Relaxed crystal structures

La3BiO2 (I4/mmm), relaxed in r2SCAN:
{"group": "I4/mmm", "cell": {"a": 4.835, "c": 12.297}, "sites": [["La", "2a", 0, 0, 0], ["La", "4d", 0, 0.5, 0.25], ["Bi", "2b", 0, 0, 0.5], ["O", "4e", 0, 0, 0.1983]]}

HfGeBi (P4/nmm), relaxed in r2SCAN:
{"group": "P4/nmm", "origin": 2, "cell": {"a": 3.887, "c": 8.711}, "sites": [["Ge", "2a", 0.75, 0.25, 0], ["Hf", "2c", 0.25, 0.25, 0.2396], ["Bi", "2c", 0.25, 0.25, 0.6179]]}

NaNb3Bi2 (P4/mmm), relaxed in r2SCAN:
{"group": "P4/mmm", "cell": {"a": 3.56, "c": 10.757}, "sites": [["Nb", "1a", 0, 0, 0], ["Nb", "2h", 0.5, 0.5, 0.1329], ["Bi", "2g", 0, 0, 0.2896], ["Na", "1d", 0.5, 0.5, 0.5]]}

NaTa4Bi (P4/nmm), relaxed in r2SCAN:
{"group": "P4/nmm", "origin": 2, "cell": {"a": 3.43, "c": 22.268}, "sites": [["Ta", "2c", 0.25, 0.25, 0.0351], ["Ta", "2c", 0.25, 0.25, 0.893], ["Ta", "2c", 0.25, 0.25, 0.1781], ["Ta", "2c", 0.25, 0.25, 0.757], ["Bi", "2c", 0.25, 0.25, 0.3236], ["Na", "2c", 0.25, 0.25, 0.5689]]}

NaHf2Ta5Bi (P4/nmm), relaxed in r2SCAN:
{"group": "P4/nmm", "origin": 2, "cell": {"a": 3.45, "c": 32.579}, "sites": [["Ta", "2c", 0.25, 0.25, 0.0237], ["Ta", "2c", 0.25, 0.25, 0.9284], ["Ta", "2c", 0.25, 0.25, 0.1199], ["Ta", "2c", 0.25, 0.25, 0.8352], ["Hf", "2c", 0.25, 0.25, 0.22], ["Ta", "2c", 0.25, 0.25, 0.7276], ["Hf", "2c", 0.25, 0.25, 0.3201], ["Bi", "2c", 0.25, 0.25, 0.6202], ["Na", "2c", 0.25, 0.25, 0.4523]]}

NaHfTa6Bi (P4/nmm), relaxed in r2SCAN:
{"group": "P4/nmm", "origin": 2, "cell": {"a": 3.34, "c": 33.964}, "sites": [["Ta", "2c", 0.25, 0.25, 0.0243], ["Ta", "2c", 0.25, 0.25, 0.9278], ["Ta", "2c", 0.25, 0.25, 0.1199], ["Ta", "2c", 0.25, 0.25, 0.8315], ["Ta", "2c", 0.25, 0.25, 0.217], ["Ta", "2c", 0.25, 0.25, 0.7369], ["Hf", "2c", 0.25, 0.25, 0.3154], ["Bi", "2c", 0.25, 0.25, 0.6204], ["Na", "2c", 0.25, 0.25, 0.4547]]}

NaTa11B4Bi2 (Pmmm), relaxed in r2SCAN:
{"group": "Pmmm", "cell": {"a": 3.34, "b": 3.247, "c": 27.356}, "sites": [["Ta", "1a", 0, 0, 0], ["Ta", "2t", 0.5, 0.5, 0.0628], ["B", "2q", 0, 0, 0.091], ["B", "2r", 0, 0.5, 0.1292], ["Ta", "2s", 0.5, 0, 0.1561], ["Ta", "2r", 0, 0.5, 0.2214], ["Ta", "2s", 0.5, 0, 0.2798], ["Ta", "2r", 0, 0.5, 0.3366], ["Bi", "2s", 0.5, 0, 0.4081], ["Na", "1g", 0, 0.5, 0.5]]}

KTa11B4Bi2 (Pmmm), relaxed in r2SCAN:
{"group": "Pmmm", "cell": {"a": 3.348, "b": 3.256, "c": 27.801}, "sites": [["Ta", "1a", 0, 0, 0], ["Ta", "2t", 0.5, 0.5, 0.0617], ["B", "2q", 0, 0, 0.0894], ["B", "2r", 0, 0.5, 0.1271], ["Ta", "2s", 0.5, 0, 0.1535], ["Ta", "2r", 0, 0.5, 0.2176], ["Ta", "2s", 0.5, 0, 0.2751], ["Ta", "2r", 0, 0.5, 0.3307], ["Bi", "2s", 0.5, 0, 0.4], ["K", "1g", 0, 0.5, 0.5]]}

NaTa11B4Bi2 (I-4m2), relaxed in r2SCAN:
{"group": "I-4m2", "cell": {"a": 3.291, "c": 54.821}, "sites": [["Ta", "2a", 0, 0, 0], ["Ta", "4e", 0, 0, 0.5314], ["B", "4e", 0, 0, 0.0453], ["B", "4f", 0, 0.5, 0.0647], ["Ta", "4f", 0, 0.5, 0.578], ["Ta", "4f", 0, 0.5, 0.1105], ["Ta", "4f", 0, 0.5, 0.6398], ["Ta", "4f", 0, 0.5, 0.1682], ["Bi", "4f", 0, 0.5, 0.7039], ["Na", "2c", 0, 0.5, 0.25]]}

NaTa11B4Bi2 (Pmm2), relaxed in r2SCAN:
{"group": "Pmm2", "cell": {"a": 3.339, "b": 3.251, "c": 27.304}, "sites": [["Na", "1a", 0, 0, -0.0006], ["Bi", "1d", 0.5, 0.5, 0.0918], ["Ta", "1a", 0, 0, 0.1634], ["Ta", "1d", 0.5, 0.5, 0.2202], ["Ta", "1a", 0, 0, 0.2788], ["Ta", "1d", 0.5, 0.5, 0.3442], ["B", "1a", 0, 0, 0.371], ["B", "1b", 0, 0.5, 0.4099], ["Ta", "1c", 0.5, 0, 0.4362], ["Ta", "1b", 0, 0.5, 0.5021], ["B", "1c", 0.5, 0, 0.5284], ["B", "1d", 0.5, 0.5, 0.5672], ["Ta", "1a", 0, 0, 0.5945], ["Ta", "1d", 0.5, 0.5, 0.659], ["Ta", "1a", 0, 0, 0.7196], ["Ta", "1d", 0.5, 0.5, 0.7799], ["Ta", "1a", 0, 0, 0.8359], ["Bi", "1d", 0.5, 0.5, 0.9073]]}

NaTa11B4Bi2 (Pmmn), relaxed in r2SCAN:
{"group": "Pmmn", "origin": 2, "cell": {"a": 3.308, "b": 3.226, "c": 57.136}, "sites": [["Ta", "2a", 0.25, 0.25, 0.0148], ["Ta", "2a", 0.25, 0.25, 0.9558], ["Ta", "2a", 0.25, 0.25, 0.0729], ["Ta", "2a", 0.25, 0.25, 0.8961], ["B", "2a", 0.25, 0.25, 0.1171], ["B", "2b", 0.25, 0.75, 0.1354], ["Ta", "2b", 0.25, 0.75, 0.8511], ["Ta", "2b", 0.25, 0.75, 0.1791], ["Ta", "2b", 0.25, 0.75, 0.7907], ["B", "2b", 0.25, 0.75, 0.2229], ["B", "2a", 0.25, 0.25, 0.2412], ["Ta", "2a", 0.25, 0.25, 0.7458], ["Ta", "2a", 0.25, 0.25, 0.2855], ["Ta", "2a", 0.25, 0.25, 0.6862], ["Ta", "2a", 0.25, 0.25, 0.3413], ["Bi", "2a", 0.25, 0.25, 0.6234], ["Na", "2a", 0.25, 0.25, 0.4243], ["Bi", "2a", 0.25, 0.25, 0.5325]]}
